Relaxed surfaces of ZnGeInAs3 (C2221)

Miller indices refer to the conventional cell with roughly a = 5.8 Å, b = 17.3 Å, c = 5.8 Å. A slab's termination, or an adsorbate's site, needn't be the most stable one. Unless it was free, the lattice is the bulk crystal's, which may come from another functional.

A (130) slab (18 As, 6 Ge, 6 In and 6 Zn atoms), relaxed in r2SCAN:
36
Lattice="5.7987 0 0 0 12.3182 0 0 0 24.866" pbc="T T F"
As 2.77 5.033 6.971
As 2.909 1.109 7.059
As 3.219 9.444 7.17
In 1.748 7.359 7.735
Ge 1.736 3.003 7.77
Zn 1.837 11.373 7.813
Zn 4.19 0.965 9.203
In 4.274 5.181 9.18
As 5.676 2.976 9.271
Ge 4.257 9.369 9.365
As 5.731 11.34 9.364
As 5.669 7.365 9.524
As 2.765 0.949 11.254
As 2.872 5.29 11.433
As 2.814 9.28 11.395
Ge 1.346 11.277 11.4
In 1.351 3.153 11.474
Zn 1.38 7.255 11.496
In 4.25 1.027 13.392
Zn 4.28 9.244 13.37
As 5.771 11.208 13.433
Ge 4.245 5.222 13.466
As 5.714 7.218 13.471
As 5.664 3.231 13.612
As 2.77 9.133 15.342
As 2.831 5.158 15.502
Ge 1.358 7.129 15.501
As 2.777 1.205 15.595
Zn 1.29 3.215 15.663
In 1.375 11.318 15.686
Ge 4.635 1.178 17.096
Zn 4.737 5.125 17.053
In 4.648 9.14 17.131
As 0.319 7.054 17.696
As 0.01 3.071 17.807
As 5.67 11.465 17.895

A (130) slab (18 As, 6 Ge, 6 In and 6 Zn atoms), relaxed in r2SCAN:
36
Lattice="5.7987 0 0 0 12.3182 0 0 0 24.8191" pbc="T T F"
As 0.017 2.996 6.823
As 0.095 7.447 7.115
As 0.088 11.224 7.233
In 4.69 5.171 7.614
Zn 4.686 1.022 7.682
Ge 4.638 9.277 7.905
In 1.255 3.144 9.138
As 2.758 0.977 9.176
Zn 1.331 7.238 9.306
Ge 1.408 11.275 9.304
As 2.821 5.277 9.428
As 2.795 9.231 9.441
In 4.261 1.053 11.332
As 5.706 7.2 11.348
As 5.76 11.21 11.291
As 5.695 3.242 11.428
Zn 4.301 9.21 11.445
Ge 4.23 5.217 11.454
Zn 1.401 3.164 13.374
Ge 1.331 7.156 13.365
As 2.796 9.132 13.392
As 2.861 1.164 13.528
As 2.806 5.174 13.471
In 1.362 11.321 13.487
As 5.695 3.143 15.378
As 5.72 7.097 15.391
Ge 4.307 1.099 15.515
Zn 4.23 5.135 15.513
As 5.658 11.396 15.643
In 4.154 9.23 15.681
Ge 1.738 3.097 16.914
Zn 1.786 11.352 17.137
In 1.791 7.203 17.205
As 2.987 1.149 17.587
As 2.995 4.927 17.704
As 2.916 9.378 17.996

A (101) slab (30 As, 10 Ge, 10 In and 10 Zn atoms), relaxed in r2SCAN:
60
Lattice="8.2157 0 0 0 17.3813 0 0 0 22.6459" pbc="T T F"
As 5.122 14.789 6.802
As 0.962 2.778 6.864
As 1.079 8.704 6.923
As 5.21 2.695 6.97
As 5.079 8.781 7.153
As 1.068 14.762 7.206
In 3.217 13.331 7.642
In 7.086 13.411 7.632
Zn 3.03 1.688 7.654
Ge 7.245 1.653 7.709
Ge 3 7.603 7.691
Zn 7.231 7.625 7.68
In 1.027 4.162 9.144
Zn 1.066 9.861 9.15
Zn 5.117 15.817 9.08
In 5.155 4.207 9.152
As 7.229 11.295 9.158
As 3.069 5.803 9.267
As 7.215 5.819 9.294
Ge 5.157 9.97 9.287
As 3.094 11.311 9.276
Ge 1.041 15.924 9.345
As 3.102 17.275 9.292
As 7.165 17.255 9.326
As 5.183 14.551 11.244
Ge 3.085 1.262 11.323
Zn 7.192 1.346 11.323
As 1.069 2.67 11.335
As 5.101 2.67 11.311
Zn 3.085 7.207 11.323
Ge 7.192 7.171 11.323
As 1.021 8.59 11.29
In 7.192 12.846 11.323
In 3.085 12.977 11.323
As 5.148 8.59 11.356
As 0.986 14.551 11.402
Ge 5.128 15.924 13.301
As 7.22 17.255 13.32
As 3.1 5.803 13.379
As 7.17 5.819 13.352
Ge 1.012 9.97 13.359
As 3.075 11.311 13.37
As 3.067 17.275 13.354
In 1.015 4.207 13.493
In 5.142 4.162 13.502
Zn 5.103 9.861 13.496
As 7.156 11.295 13.488
Zn 1.053 15.817 13.566
Ge 7.14 1.653 14.937
Zn 3.14 1.688 14.992
Ge 3.17 7.603 14.955
Zn 7.154 7.625 14.966
In 2.953 13.331 15.004
In 7.299 13.411 15.014
As 5.101 14.762 15.44
As 1.091 8.781 15.493
As 0.959 2.695 15.676
As 5.09 8.704 15.722
As 5.207 2.778 15.782
As 1.048 14.789 15.844

A (110) slab (24 As, 8 Ge, 8 In and 8 Zn atoms), relaxed in r2SCAN with the first 20 atoms held:
48
Lattice="9.1649 0 0 0 11.5975 0 0 0 25.4362" pbc="T T F"
In 4.986 1.45 10.851
As 0.461 2.899 10.874
In 4.986 7.248 10.851
As 0.461 8.698 10.874
Zn 7.855 4.349 11.811
As 3.045 5.752 11.753
Zn 7.855 10.148 11.811
As 3.045 11.55 11.753
Zn 1.31 1.45 12.689
As 6.12 2.852 12.747
Zn 1.31 7.248 12.689
As 6.12 8.651 12.747
As 8.704 0 13.626
In 4.179 4.349 13.649
As 8.704 5.799 13.626
In 4.179 10.148 13.649
As 2.131 2.947 14.481
As 2.131 8.745 14.481
Ge 6.947 1.45 14.576
Ge 6.947 7.248 14.576
As 8.729 3.305 7.3
In 6.527 9.637 7.806
As 0.966 5.302 7.958
Zn 2.857 1.364 8.131
As 1.214 11.333 8.085
In 6.537 4.099 8.482
Ge 8.669 7.406 8.846
As 4.02 8.711 8.883
As 4.098 3.151 8.974
Ge 8.861 1.45 9.097
As 6.993 0.016 9.883
Ge 2.123 4.394 9.922
Ge 2.298 10.023 9.939
As 7.101 5.964 10.143
Ge 0.375 4.352 15.467
Ge 0.456 10.186 15.481
As 5.168 0.153 15.584
As 5.03 6.042 15.572
In 2.823 1.131 16.173
Zn 6.361 4.316 16.386
As 7.654 8.807 16.397
As 7.99 2.664 16.484
In 2.881 7.398 16.615
Zn 5.412 9.833 17.025
Zn 8.93 7.08 17.338
As 1.318 5.371 17.515
As 1.604 10.956 17.639
As 3.42 9.36 18.313

A (021) slab (36 As, 12 Ge, 12 In and 12 Zn atoms), relaxed in r2SCAN with the first 30 atoms held:
72
Lattice="10.8453 0 0 3.1232 11.2131 0 0 0 28.8107" pbc="T T F"
Zn 2.78 5.267 11.555
Zn 4.341 10.874 11.555
As 4.273 3.345 11.994
As 5.834 8.952 11.994
Zn 6.544 4.219 12.433
Zn 8.106 9.825 12.433
As 8.039 2.309 12.93
As 9.6 7.916 12.93
In 10.519 3.112 13.165
In 12.08 8.718 13.165
As 1.325 1.124 13.548
As 2.886 6.731 13.548
Ge 3.563 2.028 13.957
Ge 5.124 7.635 13.957
As 5.04 0.102 14.405
As 6.602 5.709 14.405
Ge 7.3 0.987 14.854
Ge 8.862 6.594 14.854
As 10.31 4.663 15.263
As 11.872 10.269 15.263
In 1.906 5.511 15.645
In 3.468 11.117 15.645
As 3.614 3.542 15.881
As 5.176 9.148 15.881
Zn 5.88 4.404 16.378
Zn 7.442 10.01 16.378
As 7.373 2.482 16.817
As 8.935 8.088 16.817
Zn 9.645 3.355 17.256
Zn 11.206 8.962 17.256
As 11.588 5.13 7.443
As 4.635 2.935 7.835
As 6.402 8.374 7.867
Zn 3.123 4.857 8.153
Zn 5.451 10.476 8.388
As 9.046 2.033 8.458
In 7.016 3.679 8.628
In 8.843 9.06 8.606
As 11.019 7.375 8.677
Ge 13.219 8.738 8.897
Ge 11.074 3.277 9.084
As 1.796 1.208 9.613
As 3.534 6.665 9.685
Ge 4.158 1.863 9.969
Ge 5.789 7.411 10.058
As 7.27 5.524 10.441
As 8.829 11.093 10.368
In 8.198 0.83 10.712
In 9.726 6.393 10.823
As 12.908 9.989 11.046
As 11.367 4.436 11.173
As 12.759 7.102 17.627
As 11.101 1.416 17.764
In 4.339 7.917 18.017
In 2.666 2.358 18.087
As 4.253 0.237 18.431
As 6.05 5.913 18.38
Ge 6.566 1.104 18.764
Ge 8.315 6.789 18.825
As 11.264 10.531 19.136
As 9.976 5.001 19.179
Ge 12.343 5.967 19.703
Ge 10.231 0.475 19.922
In 5.1 4.245 20.118
As 3.733 9.394 20.18
As 2.552 3.846 20.337
In 6.551 9.665 20.28
Zn 8.595 3.518 20.388
Zn 10.654 8.804 20.684
As 6.656 2.296 20.926
As 8.369 7.873 21.002
As 12.848 7.789 21.37

A (031) slab (30 As, 10 Ge, 10 In and 10 Zn atoms), relaxed in r2SCAN:
60
Lattice="5.8199 0 0 0 24.5914 0 0 0 22.8409" pbc="T T F"
As 1.414 8.207 6.741
As 1.605 3.755 7.124
As 1.565 12.346 7.113
As 1.352 20.749 7.106
As 1.717 16.331 7.223
As 1.402 24.586 7.287
In 0.351 6.038 7.608
Zn 0.381 10.276 7.56
Zn 0.361 14.345 7.742
In 0.271 18.406 7.763
Ge 0.301 2.006 7.982
Ge 0.188 22.633 7.974
In 2.727 8.229 9.011
As 4.231 10.383 9.061
Ge 2.786 12.381 9.164
As 4.289 14.353 9.295
Zn 2.758 4.049 9.373
As 4.214 6.039 9.363
Ge 2.802 16.309 9.395
In 2.76 20.431 9.405
Zn 2.786 0.092 9.46
As 4.251 2.07 9.503
As 4.175 22.648 9.453
As 4.25 18.293 9.554
In 5.722 10.183 11.194
As 1.371 12.357 11.224
Ge 5.694 6.083 11.321
As 1.391 8.009 11.336
Zn 5.734 14.361 11.287
As 1.339 4.092 11.42
As 1.356 16.387 11.42
As 1.391 0.174 11.505
Ge 5.694 2.1 11.52
Zn 5.734 18.413 11.554
As 1.371 20.417 11.617
In 5.722 22.592 11.647
As 4.251 6.113 13.338
As 4.25 14.482 13.287
Zn 2.786 8.091 13.381
As 4.175 10.127 13.388
In 2.76 12.344 13.436
Ge 2.802 16.465 13.446
As 4.214 2.144 13.478
Zn 2.758 4.134 13.467
As 4.289 18.421 13.546
Ge 2.786 20.393 13.677
As 4.231 22.391 13.78
In 2.727 24.546 13.83
Ge 0.301 6.177 14.859
Ge 0.188 10.142 14.867
In 0.271 14.369 15.078
Zn 0.361 18.429 15.099
In 0.351 2.146 15.233
Zn 0.381 22.498 15.281
As 1.402 8.189 15.554
As 1.717 16.443 15.618
As 1.605 4.428 15.717
As 1.352 12.026 15.734
As 1.565 20.428 15.728
As 1.414 24.568 16.099

A (150) slab (24 As, 8 Ge, 8 In and 8 Zn atoms), relaxed in r2SCAN:
48
Lattice="5.7987 0 0 0 16.9477 0 0 0 26.0849" pbc="T T F"
As 2.234 12.825 7.326
As 0.143 6.339 7.719
As 0.496 11.241 8.149
As 3.262 0.395 8.215
Ge 4.904 4.1 8.182
In 1.783 15.181 8.347
Zn 4.259 7.57 8.712
In 4.309 12.752 9.041
Zn 1.747 1.935 9.257
As 2.795 4.177 9.356
Ge 1.363 6.126 9.849
As 5.634 14.841 10.024
As 2.588 8.232 10.189
Ge 4.292 16.813 10.373
In 1.246 10.622 10.579
As 5.765 1.774 10.882
As 2.996 12.408 11.34
Zn 4.276 3.68 11.358
As 5.685 5.665 11.735
Zn 1.429 14.27 11.852
In 4.235 7.809 12.226
As 2.873 16.241 12.311
Ge 1.409 1.206 12.805
As 5.736 9.889 12.779
As 2.836 3.143 13.305
Ge 4.308 11.825 13.28
As 5.772 13.738 13.774
In 1.336 5.222 13.859
Zn 4.328 15.709 14.233
As 2.785 7.366 14.35
As 0.096 0.624 14.745
Zn 1.377 9.351 14.726
As 2.865 11.257 15.203
In 4.145 2.409 15.506
Ge 1.393 13.166 15.712
As 5.487 4.8 15.896
As 2.735 15.138 16.061
Ge 4.262 6.905 16.236
As 5.694 8.854 16.729
Zn 4.647 11.096 16.827
In 1.409 0.279 17.044
Zn 1.359 5.461 17.373
In 4.682 14.798 17.738
As 3.396 1.79 17.936
Ge 2.004 8.932 17.903
As 0.362 12.636 17.87
As 3.042 6.692 18.366
As 5.133 0.207 18.759
